Relaxed structures from a DFT study of Si substituting for Al at the Σ7 (321)[-111] symmetric tilt grain boundary in CsCl-type RuAl

They can include metastable forms and reference structures, such as a clean host or a free molecule. Learned potentials proposed many of the starting structures, and made any amorphous part.

A periodic cell (Al89Ru90Si), relaxed in r2SCAN with the first 24 atoms held:
180
Lattice="8.6113 -6.4441 0 6.889 6.4441 0 0 0 24.3946" pbc="T T T"
Ru 3.424 -1.049 1.202
Ru 8.591 -1.049 1.202
Ru 13.757 -1.049 1.202
Al 6.037 -1.088 1.291
Al 11.203 -1.088 1.291
Al 7.759 5.356 1.291
Al 5.936 -0.895 22.916
Al 11.103 -0.895 22.916
Al 7.659 5.549 22.916
Ru 3.324 -0.909 22.984
Ru 8.491 -0.909 22.984
Ru 13.658 -0.909 22.984
Al 4.276 -3.051 24.081
Al 9.443 -3.051 24.081
Al 5.999 3.393 24.081
Ru 6.864 -3.088 24.207
Ru 12.03 -3.088 24.207
Ru 8.586 3.356 24.207
Al 7.646 -5.486 24.324
Al 4.201 0.958 24.324
Al 9.368 0.958 24.324
Ru 1.652 1.001 24.379
Ru 6.818 1.001 24.379
Ru 11.985 1.001 24.379
Ru 8.756 -5.129 2.077
Ru 5.311 1.315 2.076
Ru 10.478 1.315 2.077
Al 2.761 1.311 2.185
Al 7.927 1.31 2.185
Al 13.095 1.311 2.185
Ru 5.094 -2.878 2.711
Ru 10.261 -2.878 2.711
Ru 6.816 3.566 2.71
Al 7.684 -2.845 2.768
Al 4.238 3.598 2.765
Al 9.405 3.598 2.764
Ru 1.735 -0.541 3.624
Al 4.33 -0.543 3.635
Ru 6.902 -0.542 3.625
Al 9.496 -0.543 3.636
Ru 12.068 -0.541 3.623
Al 14.663 -0.543 3.635
Ru 6.955 -4.658 4.465
Al 9.545 -4.668 4.49
Ru 3.51 1.786 4.463
Al 6.1 1.775 4.489
Ru 8.676 1.786 4.463
Al 11.266 1.773 4.49
Ru 3.447 -2.377 5.182
Al 6.014 -2.385 5.167
Ru 8.615 -2.376 5.188
Al 11.181 -2.385 5.166
Ru 5.17 4.067 5.183
Al 7.736 4.059 5.165
Al 2.611 -0.071 6.014
Ru 5.196 -0.072 6.015
Al 7.778 -0.072 6.018
Ru 10.361 -0.076 6.018
Al 12.943 -0.073 6.013
Ru 6.918 6.372 6.015
Al 7.82 -4.201 6.864
Ru 10.388 -4.207 6.858
Al 4.373 2.24 6.863
Ru 6.942 2.236 6.856
Al 9.538 2.238 6.861
Ru 12.109 2.236 6.854
Al 4.311 -1.909 7.564
Ru 6.902 -1.924 7.581
Al 9.481 -1.911 7.585
Ru 12.064 -1.925 7.578
Al 6.033 4.535 7.566
Ru 8.623 4.521 7.575
Al 0.885 0.379 8.404
Ru 3.477 0.396 8.404
Al 6.053 0.375 8.402
Ru 8.647 0.391 8.409
Al 11.216 0.372 8.4
Ru 13.811 0.4 8.397
Al 6.147 -3.721 9.256
Ru 8.718 -3.725 9.295
Al 11.309 -3.712 9.26
Ru 5.274 2.716 9.288
Al 7.871 2.724 9.252
Ru 10.443 2.718 9.277
Al 2.518 -1.468 9.903
Al 7.694 -1.468 9.904
Al 12.873 -1.466 9.881
Ru 5.122 -1.484 9.983
Ru 6.852 4.958 9.982
Ru 10.325 -1.47 10.052
Al 7.811 -5.525 10.715
Al 4.374 0.928 10.721
Al 9.529 0.946 10.719
Ru 1.823 0.947 10.799
Ru 12.128 0.915 10.789
Ru 6.977 0.951 10.795
Ru 6.881 -3.354 12.038
Al 9.448 -3.392 11.963
Al 6.021 3.088 11.981
Ru 8.615 3.112 12.04
Al 11.199 3.057 11.954
Al 6.126 -0.944 12.122
Si 11.336 -0.914 12.118
Ru 3.401 3.172 12.065
Al 7.824 5.512 12.126
Ru 3.505 -0.969 12.166
Ru 8.687 -0.962 12.158
Ru 13.79 -0.962 12.152
Ru 1.754 1.043 13.408
Ru 6.916 1.043 13.403
Ru 12.066 1.014 13.402
Al 7.748 -5.394 13.493
Al 4.307 1.078 13.488
Al 9.465 1.085 13.495
Ru 10.251 -1.334 14.19
Ru 5.034 -1.338 14.263
Ru 6.768 5.096 14.269
Al 2.419 -1.329 14.369
Al 7.604 -1.329 14.363
Al 12.783 -1.328 14.377
Ru 8.682 -3.584 14.896
Ru 5.24 2.862 14.91
Ru 10.41 2.865 14.917
Al 6.1 -3.606 14.954
Al 11.263 -3.599 14.959
Al 7.824 2.837 14.964
Al 0.834 0.527 15.826
Ru 3.431 0.534 15.816
Al 6.005 0.527 15.825
Ru 8.601 0.53 15.811
Al 11.167 0.523 15.822
Ru 13.762 0.538 15.82
Ru 6.833 -1.788 16.647
Al 4.242 -1.773 16.679
Al 9.414 -1.777 16.65
Ru 11.998 -1.787 16.651
Al 5.964 4.672 16.678
Ru 8.555 4.656 16.658
Al 7.764 -4.058 17.355
Ru 10.328 -4.067 17.37
Al 4.316 2.383 17.359
Ru 6.883 2.377 17.374
Al 9.484 2.38 17.359
Ru 12.05 2.376 17.372
Ru 8.581 -6.366 18.21
Al 2.555 0.078 18.207
Ru 5.137 0.077 18.209
Al 7.722 0.076 18.203
Ru 10.303 0.073 18.204
Al 12.887 0.076 18.208
Ru 3.388 -2.229 19.047
Al 5.96 -2.233 19.045
Ru 8.556 -2.227 19.037
Al 11.126 -2.233 19.046
Ru 5.111 4.215 19.046
Al 7.68 4.211 19.05
Ru 6.875 -4.509 19.767
Al 9.464 -4.519 19.76
Ru 3.43 1.935 19.769
Al 6.02 1.923 19.761
Ru 8.598 1.934 19.769
Al 11.186 1.921 19.759
Ru 1.678 -0.38 20.593
Al 4.27 -0.364 20.594
Ru 6.845 -0.381 20.591
Al 9.437 -0.365 20.592
Ru 12.012 -0.381 20.593
Al 14.603 -0.364 20.594
Al 7.628 -2.704 21.444
Al 4.182 3.739 21.448
Al 9.349 3.739 21.449
Ru 5.057 -2.694 21.468
Ru 10.224 -2.693 21.468
Ru 6.779 3.751 21.47
Al 2.627 1.49 22.095
Al 7.794 1.488 22.094
Al 12.961 1.49 22.094
Ru 8.636 -4.943 22.175
Ru 5.192 1.5 22.176
Ru 10.359 1.5 22.175

A periodic cell (Al89Ru90Si), relaxed in r2SCAN with the first 24 atoms held:
180
Lattice="8.6113 -6.4441 0 6.889 6.4441 0 0 0 24.3946" pbc="T T T"
Ru 3.424 -1.049 1.202
Ru 8.591 -1.049 1.202
Ru 13.757 -1.049 1.202
Al 6.037 -1.088 1.291
Al 11.203 -1.088 1.291
Al 7.759 5.356 1.291
Al 5.936 -0.895 22.916
Al 11.103 -0.895 22.916
Al 7.659 5.549 22.916
Ru 3.324 -0.909 22.984
Ru 8.491 -0.909 22.984
Ru 13.658 -0.909 22.984
Al 4.276 -3.051 24.081
Al 9.443 -3.051 24.081
Al 5.999 3.393 24.081
Ru 6.864 -3.088 24.207
Ru 12.03 -3.088 24.207
Ru 8.586 3.356 24.207
Al 7.646 -5.486 24.324
Al 4.201 0.958 24.324
Al 9.368 0.958 24.324
Ru 1.652 1.001 24.379
Ru 6.818 1.001 24.379
Ru 11.985 1.001 24.379
Ru 8.754 -5.145 2.079
Ru 5.309 1.298 2.079
Ru 10.476 1.298 2.08
Al 2.758 1.294 2.187
Al 7.925 1.292 2.188
Al 13.092 1.292 2.188
Ru 5.098 -2.895 2.703
Ru 10.265 -2.894 2.704
Ru 6.821 3.549 2.703
Al 7.686 -2.862 2.758
Al 4.242 3.583 2.758
Al 9.408 3.582 2.757
Ru 1.736 -0.565 3.624
Al 4.33 -0.567 3.634
Ru 6.903 -0.565 3.625
Al 9.497 -0.567 3.636
Ru 12.069 -0.565 3.626
Al 14.663 -0.567 3.633
Ru 6.958 -4.684 4.464
Al 9.548 -4.695 4.487
Al 6.103 1.749 4.487
Al 11.27 1.748 4.489
Ru 3.513 1.76 4.462
Ru 8.681 1.759 4.463
Ru 3.45 -2.407 5.179
Al 6.016 -2.414 5.163
Ru 8.616 -2.408 5.182
Al 11.183 -2.415 5.166
Ru 5.172 4.038 5.181
Al 7.738 4.029 5.161
Al 2.613 -0.107 6.01
Ru 5.198 -0.107 6.014
Al 7.78 -0.109 6.013
Ru 10.365 -0.107 6.018
Al 12.946 -0.107 6.013
Ru 6.919 6.337 6.013
Al 7.822 -4.243 6.861
Ru 10.391 -4.247 6.854
Al 4.375 2.203 6.855
Ru 6.948 2.198 6.851
Al 9.545 2.202 6.86
Ru 12.115 2.2 6.855
Al 4.314 -1.952 7.567
Ru 6.902 -1.968 7.58
Al 9.479 -1.959 7.57
Ru 12.072 -1.964 7.58
Al 6.037 4.493 7.57
Ru 8.626 4.478 7.572
Al 0.887 0.328 8.395
Ru 3.481 0.348 8.395
Al 6.059 0.33 8.395
Ru 8.654 0.347 8.396
Al 11.23 0.337 8.405
Ru 13.815 0.348 8.397
Al 6.148 -3.774 9.265
Ru 8.714 -3.792 9.286
Al 11.316 -3.77 9.255
Ru 5.272 2.66 9.269
Al 7.875 2.675 9.251
Ru 10.443 2.668 9.28
Al 2.533 -1.517 9.903
Al 7.709 -1.523 9.907
Al 12.886 -1.517 9.921
Ru 5.138 -1.528 9.981
Ru 10.311 -1.533 9.97
Ru 6.868 4.906 9.985
Al 7.815 -5.615 10.726
Al 4.384 0.86 10.712
Al 9.558 0.864 10.718
Ru 1.82 0.876 10.781
Ru 7.004 0.878 10.774
Ru 12.165 0.873 10.799
Al 6.059 3.035 11.84
Al 9.495 -3.404 11.89
Al 11.225 3.017 11.914
Ru 6.908 -3.377 12.01
Ru 3.456 3.047 11.96
Ru 8.636 3.078 11.997
Al 6.109 -0.969 12.132
Al 11.253 -0.988 12.13
Al 7.796 5.471 12.144
Ru 3.485 -1.027 12.186
Ru 8.651 -1.016 12.192
Ru 13.768 -1.059 12.265
Ru 1.757 1.039 13.389
Ru 12.096 1.003 13.433
Ru 6.91 1.058 13.39
Al 7.774 -5.347 13.47
Al 4.314 1.085 13.479
Al 9.476 1.072 13.484
Ru 5.026 -1.288 14.283
Ru 10.267 -1.283 14.305
Ru 6.749 5.187 14.325
Al 2.404 -1.282 14.394
Al 7.588 -1.275 14.39
Si 12.738 -1.224 14.434
Ru 5.186 2.989 14.832
Al 6.085 -3.582 14.948
Ru 8.669 -3.53 14.885
Al 7.794 2.871 14.948
Ru 10.391 2.904 14.887
Al 11.239 -3.587 14.951
Ru 13.761 0.549 15.806
Al 0.848 0.594 15.838
Ru 3.439 0.578 15.816
Al 6.001 0.594 15.813
Ru 8.593 0.577 15.819
Al 11.156 0.598 15.851
Ru 12.013 -1.747 16.618
Ru 6.818 -1.752 16.654
Al 4.23 -1.748 16.682
Al 9.404 -1.743 16.678
Al 5.972 4.693 16.712
Ru 8.547 4.691 16.662
Al 4.316 2.426 17.347
Al 7.763 -4.022 17.353
Ru 10.331 -4.026 17.378
Ru 6.877 2.407 17.369
Al 9.482 2.417 17.357
Ru 12.054 2.409 17.377
Ru 8.575 -6.332 18.211
Al 2.55 0.108 18.207
Ru 5.132 0.109 18.202
Al 7.715 0.103 18.207
Ru 10.299 0.102 18.212
Al 12.881 0.101 18.207
Ru 3.384 -2.204 19.047
Ru 8.551 -2.204 19.045
Al 11.124 -2.203 19.046
Al 5.954 -2.204 19.05
Ru 5.103 4.237 19.051
Al 7.675 4.236 19.051
Ru 6.869 -4.488 19.767
Al 9.46 -4.499 19.763
Al 6.015 1.942 19.76
Al 11.18 1.943 19.762
Ru 3.427 1.958 19.767
Ru 8.59 1.955 19.768
Ru 1.676 -0.363 20.594
Ru 6.842 -0.363 20.595
Ru 12.01 -0.363 20.596
Al 4.268 -0.343 20.591
Al 9.434 -0.345 20.596
Al 14.601 -0.344 20.595
Al 7.622 -2.695 21.446
Al 9.344 3.749 21.447
Ru 5.052 -2.681 21.468
Ru 10.219 -2.681 21.467
Al 4.177 3.749 21.451
Ru 6.774 3.762 21.469
Al 2.627 1.5 22.095
Al 7.794 1.501 22.096
Al 12.961 1.501 22.097
Ru 8.636 -4.934 22.178
Ru 5.191 1.509 22.178
Ru 10.357 1.51 22.178

A periodic cell (Al89Ru90Si), relaxed in r2SCAN with the first 24 atoms held:
180
Lattice="8.6113 -6.4441 0 6.889 6.4441 0 0 0 24.3946" pbc="T T T"
Ru 3.424 -1.049 1.202
Ru 8.591 -1.049 1.202
Ru 13.757 -1.049 1.202
Al 6.037 -1.088 1.291
Al 11.203 -1.088 1.291
Al 7.759 5.356 1.291
Al 5.936 -0.895 22.916
Al 11.103 -0.895 22.916
Al 7.659 5.549 22.916
Ru 3.324 -0.909 22.984
Ru 8.491 -0.909 22.984
Ru 13.658 -0.909 22.984
Al 4.276 -3.051 24.081
Al 9.443 -3.051 24.081
Al 5.999 3.393 24.081
Ru 6.864 -3.088 24.207
Ru 12.03 -3.088 24.207
Ru 8.586 3.356 24.207
Al 7.646 -5.486 24.324
Al 4.201 0.958 24.324
Al 9.368 0.958 24.324
Ru 1.652 1.001 24.379
Ru 6.818 1.001 24.379
Ru 11.985 1.001 24.379
Ru 8.758 -5.13 2.075
Ru 5.313 1.315 2.076
Ru 10.48 1.315 2.076
Al 2.763 1.31 2.185
Al 7.93 1.311 2.185
Al 13.096 1.311 2.184
Ru 5.097 -2.878 2.71
Ru 10.264 -2.879 2.71
Ru 6.82 3.565 2.711
Al 7.686 -2.846 2.764
Al 4.242 3.598 2.764
Al 9.408 3.598 2.764
Ru 1.739 -0.542 3.625
Al 4.334 -0.542 3.636
Ru 6.905 -0.542 3.624
Al 9.5 -0.543 3.634
Ru 12.072 -0.542 3.623
Al 14.667 -0.543 3.634
Ru 6.959 -4.658 4.462
Al 9.549 -4.67 4.487
Ru 3.515 1.785 4.464
Al 6.106 1.774 4.49
Ru 8.682 1.786 4.464
Al 11.273 1.775 4.489
Ru 3.453 -2.377 5.182
Al 6.019 -2.385 5.165
Ru 8.62 -2.377 5.181
Al 11.187 -2.385 5.164
Ru 5.176 4.066 5.181
Al 7.743 4.059 5.17
Al 2.621 -0.073 6.021
Ru 5.204 -0.073 6.018
Al 7.786 -0.072 6.015
Ru 10.37 -0.072 6.015
Al 12.953 -0.072 6.012
Ru 6.926 6.371 6.014
Al 7.826 -4.204 6.86
Ru 10.395 -4.209 6.851
Al 4.38 2.237 6.861
Ru 6.952 2.235 6.857
Al 9.548 2.24 6.864
Ru 12.118 2.236 6.856
Al 4.317 -1.912 7.564
Ru 6.907 -1.925 7.575
Al 9.487 -1.912 7.562
Ru 12.077 -1.922 7.575
Al 6.044 4.533 7.564
Ru 8.635 4.52 7.585
Al 0.899 0.376 8.395
Ru 3.494 0.392 8.415
Al 6.068 0.379 8.407
Ru 8.659 0.391 8.404
Al 11.23 0.374 8.403
Ru 13.823 0.395 8.4
Al 11.334 -3.72 9.24
Al 6.162 -3.722 9.257
Ru 8.736 -3.729 9.283
Ru 5.284 2.718 9.28
Al 7.883 2.723 9.258
Ru 10.456 2.717 9.289
Al 2.531 -1.467 9.923
Al 7.697 -1.473 9.897
Al 12.866 -1.463 9.896
Ru 5.131 -1.483 9.979
Ru 10.302 -1.495 9.983
Ru 6.861 4.966 9.977
Al 7.83 -5.52 10.718
Al 4.415 0.939 10.744
Al 9.566 0.924 10.723
Ru 7.014 0.933 10.795
Ru 12.161 0.947 10.801
Ru 1.827 0.964 10.781
Al 6.074 3.096 11.886
Ru 6.908 -3.351 12.042
Al 9.504 -3.371 11.988
Al 11.214 3.111 11.969
Al 6.126 -0.963 12.114
Al 11.29 -0.96 12.126
Ru 3.488 3.048 12.106
Ru 8.632 3.125 12.061
Al 7.839 5.532 12.119
Ru 8.667 -0.967 12.165
Ru 13.828 -0.971 12.162
Ru 3.514 -0.898 12.183
Ru 1.795 1.044 13.417
Ru 6.831 1.04 13.403
Ru 12.073 1.045 13.402
Al 7.755 -5.381 13.49
Si 4.267 1.058 13.543
Al 9.443 1.073 13.485
Ru 5.032 -1.294 14.277
Ru 10.196 -1.328 14.271
Ru 6.756 5.098 14.259
Al 2.405 -1.364 14.356
Al 7.58 -1.319 14.367
Al 12.752 -1.328 14.371
Ru 8.669 -3.578 14.902
Ru 5.192 2.823 14.863
Ru 10.399 2.862 14.901
Al 6.086 -3.597 14.953
Al 11.234 -3.586 14.985
Al 7.793 2.833 14.953
Al 0.833 0.53 15.818
Ru 3.436 0.538 15.787
Ru 8.587 0.539 15.811
Al 11.164 0.532 15.828
Ru 13.758 0.536 15.814
Al 6.009 0.528 15.861
Ru 8.546 4.659 16.65
Al 4.232 -1.777 16.674
Ru 6.824 -1.791 16.655
Al 9.4 -1.776 16.677
Ru 11.993 -1.785 16.656
Al 5.954 4.665 16.664
Al 7.756 -4.063 17.357
Ru 10.321 -4.072 17.377
Al 4.309 2.381 17.352
Ru 6.875 2.383 17.372
Al 9.477 2.385 17.355
Ru 12.044 2.378 17.373
Ru 8.574 -6.369 18.203
Al 2.546 0.075 18.206
Ru 5.123 0.077 18.213
Al 7.712 0.079 18.206
Ru 10.294 0.078 18.207
Al 12.882 0.079 18.207
Ru 3.382 -2.229 19.045
Al 5.952 -2.232 19.049
Ru 8.548 -2.229 19.046
Al 11.118 -2.231 19.048
Ru 5.104 4.214 19.04
Al 7.675 4.214 19.048
Ru 6.87 -4.508 19.769
Al 9.457 -4.523 19.762
Ru 3.425 1.935 19.767
Al 6.014 1.924 19.761
Ru 8.591 1.936 19.768
Al 11.18 1.923 19.76
Ru 1.673 -0.38 20.593
Al 4.264 -0.364 20.597
Ru 6.84 -0.381 20.592
Al 9.432 -0.363 20.593
Ru 12.007 -0.38 20.592
Al 14.599 -0.364 20.59
Al 7.623 -2.705 21.449
Al 4.179 3.74 21.446
Al 9.346 3.739 21.448
Ru 5.054 -2.693 21.469
Ru 10.22 -2.692 21.469
Ru 6.775 3.752 21.469
Al 2.625 1.49 22.094
Al 7.791 1.489 22.094
Al 12.958 1.489 22.094
Ru 8.634 -4.944 22.176
Ru 5.189 1.501 22.176
Ru 10.356 1.5 22.176

A periodic cell (Al89Ru90Si), relaxed in r2SCAN with the first 24 atoms held:
180
Lattice="8.6113 -6.4441 0 6.889 6.4441 0 0 0 24.3946" pbc="T T T"
Ru 3.424 -1.049 1.202
Ru 8.591 -1.049 1.202
Ru 13.757 -1.049 1.202
Al 6.037 -1.088 1.291
Al 11.203 -1.088 1.291
Al 7.759 5.356 1.291
Al 5.936 -0.895 22.916
Al 11.103 -0.895 22.916
Al 7.659 5.549 22.916
Ru 3.324 -0.909 22.984
Ru 8.491 -0.909 22.984
Ru 13.658 -0.909 22.984
Al 4.276 -3.051 24.081
Al 9.443 -3.051 24.081
Al 5.999 3.393 24.081
Ru 6.864 -3.088 24.207
Ru 12.03 -3.088 24.207
Ru 8.586 3.356 24.207
Al 7.646 -5.486 24.324
Al 4.201 0.958 24.324
Al 9.368 0.958 24.324
Ru 1.652 1.001 24.379
Ru 6.818 1.001 24.379
Ru 11.985 1.001 24.379
Ru 8.757 -5.115 2.073
Ru 5.312 1.329 2.073
Ru 10.478 1.33 2.074
Al 2.762 1.324 2.184
Al 7.928 1.325 2.182
Al 13.095 1.327 2.182
Ru 5.088 -2.863 2.716
Ru 10.256 -2.864 2.716
Ru 6.81 3.58 2.714
Al 7.678 -2.833 2.771
Al 4.232 3.61 2.765
Al 9.4 3.611 2.77
Ru 1.732 -0.523 3.623
Al 4.327 -0.521 3.638
Ru 6.898 -0.522 3.623
Al 9.493 -0.522 3.634
Ru 12.066 -0.522 3.621
Al 14.66 -0.521 3.635
Ru 6.948 -4.636 4.466
Al 9.541 -4.647 4.488
Ru 3.507 1.809 4.467
Al 6.096 1.794 4.491
Ru 8.669 1.807 4.465
Al 11.261 1.796 4.489
Ru 3.442 -2.353 5.185
Al 6.01 -2.357 5.168
Ru 8.61 -2.353 5.185
Al 11.179 -2.357 5.169
Ru 5.162 4.088 5.178
Al 7.731 4.084 5.167
Al 2.607 -0.043 6.017
Ru 5.19 -0.041 6.023
Al 7.773 -0.047 6.017
Ru 10.358 -0.048 6.012
Al 12.94 -0.049 6.018
Ru 6.913 6.406 6.015
Al 7.816 -4.171 6.869
Ru 10.389 -4.171 6.853
Al 4.372 2.277 6.88
Ru 6.936 2.263 6.86
Al 9.534 2.268 6.866
Ru 12.111 2.265 6.855
Al 6.044 4.557 7.527
Al 4.303 -1.883 7.562
Ru 6.892 -1.889 7.582
Al 9.477 -1.876 7.565
Ru 12.083 -1.886 7.612
Ru 8.618 4.553 7.577
Al 0.886 0.426 8.396
Ru 3.479 0.428 8.412
Al 6.043 0.429 8.415
Ru 8.634 0.429 8.41
Al 11.197 0.431 8.376
Ru 13.803 0.401 8.424
Al 6.142 -3.691 9.259
Ru 8.716 -3.677 9.291
Al 11.301 -3.705 9.256
Ru 5.242 2.832 9.344
Al 7.855 2.761 9.259
Ru 10.433 2.755 9.297
Si 12.817 -1.381 9.836
Al 2.483 -1.434 9.896
Al 7.676 -1.424 9.896
Ru 6.795 5.021 9.947
Ru 10.351 -1.452 9.96
Ru 5.102 -1.447 9.974
Al 7.83 -5.442 10.735
Al 4.372 0.974 10.731
Al 9.53 0.951 10.721
Ru 12.143 0.937 10.758
Ru 1.812 0.97 10.806
Ru 6.958 1 10.808
Al 9.482 -3.343 12.018
Ru 13.754 -0.976 12.038
Al 11.207 3.069 11.996
Ru 6.89 -3.347 12.061
Ru 3.477 -0.96 12.135
Al 6.096 -0.93 12.116
Ru 8.636 -0.947 12.133
Al 11.231 -0.929 12.127
Ru 3.435 3.098 12.12
Ru 8.613 3.119 12.077
Al 7.784 5.517 12.11
Al 6.042 3.087 12.175
Ru 1.754 1.023 13.415
Ru 6.939 1.006 13.43
Ru 12.099 1.023 13.395
Al 7.758 -5.463 13.489
Al 4.322 1.026 13.501
Al 9.498 1.034 13.493
Al 2.43 -1.361 14.35
Ru 5.046 -1.381 14.262
Ru 10.223 -1.385 14.276
Al 12.796 -1.363 14.322
Ru 6.781 5.036 14.254
Al 7.61 -1.372 14.351
Ru 8.687 -3.628 14.899
Ru 5.239 2.821 14.924
Ru 10.415 2.834 14.915
Al 6.111 -3.638 14.956
Al 11.278 -3.631 14.961
Al 7.836 2.805 14.97
Al 0.832 0.484 15.822
Ru 3.428 0.501 15.818
Al 6.005 0.492 15.829
Ru 8.606 0.499 15.819
Al 11.179 0.498 15.815
Ru 13.764 0.501 15.815
Ru 6.838 -1.814 16.648
Ru 12.01 -1.809 16.639
Al 4.248 -1.798 16.677
Al 9.416 -1.808 16.673
Al 5.974 4.646 16.669
Ru 8.562 4.631 16.655
Al 7.764 -4.087 17.355
Ru 10.329 -4.096 17.368
Al 4.315 2.359 17.363
Ru 6.886 2.352 17.373
Al 9.487 2.358 17.36
Ru 12.053 2.353 17.371
Ru 8.583 -6.389 18.209
Al 2.557 0.055 18.209
Ru 5.139 0.056 18.21
Al 7.724 0.054 18.206
Ru 10.307 0.055 18.205
Al 12.89 0.055 18.204
Al 5.962 -2.25 19.045
Al 11.13 -2.252 19.038
Ru 3.391 -2.247 19.047
Ru 8.558 -2.248 19.043
Ru 5.113 4.198 19.043
Al 7.683 4.194 19.047
Ru 6.878 -4.525 19.767
Al 9.467 -4.536 19.76
Ru 3.432 1.92 19.769
Al 6.021 1.908 19.761
Ru 8.6 1.919 19.768
Al 11.189 1.907 19.76
Ru 1.679 -0.394 20.592
Al 4.271 -0.377 20.594
Ru 6.846 -0.394 20.591
Al 9.438 -0.378 20.592
Ru 12.012 -0.395 20.589
Al 14.604 -0.377 20.594
Al 7.629 -2.713 21.45
Al 4.185 3.731 21.449
Ru 5.06 -2.702 21.471
Ru 10.226 -2.701 21.468
Ru 6.782 3.742 21.471
Al 9.351 3.73 21.451
Al 2.626 1.482 22.093
Al 7.793 1.481 22.093
Al 12.96 1.48 22.091
Ru 8.636 -4.951 22.174
Ru 5.191 1.493 22.175
Ru 10.359 1.492 22.174
